Relaxed structures from a DFT study of gaseous PEt; name: ethylphosphorus

They can include metastable forms and fragments. An ion may have rearranged or come apart. Learned potentials proposed many of the starting structures.

The neutral form of PEt (2 C, 5 H and 1 P atoms, triplet), relaxed in ωB97X-D3(BJ):
8
pbc="F F F"
P -2.015 0.694 -0.394
C 0.353 -0.661 0.303
C -0.18 0.648 -0.29
H 0.047 -1.518 -0.302
H 1.445 -0.651 0.349
H -0.027 -0.816 1.316
H 0.151 1.501 0.313
H 0.226 0.803 -1.296

The cation of PEt (2 C, 5 H and 1 P atoms, charge +1, doublet), relaxed in ωB97X-D3(BJ):
8
pbc="F F F"
P 0.469 1.068 -1.18
C 0.453 -0.309 0.415
C -0.805 0.178 -0.308
H 0.692 -1.356 0.242
H 0.541 0.037 1.443
H 1.444 0.189 -0.038
H -1.472 0.782 0.303
H -1.323 -0.589 -0.879

The anion of PEt (2 C, 5 H and 1 P atoms, charge -1, doublet), relaxed in ωB97X-D3(BJ):
8
pbc="F F F"
P -2.067 0.733 -0.419
C 0.371 -0.66 0.304
C -0.195 0.637 -0.285
H 0.054 -1.516 -0.299
H 1.473 -0.659 0.356
H -0.023 -0.819 1.312
H 0.156 1.488 0.316
H 0.231 0.794 -1.286
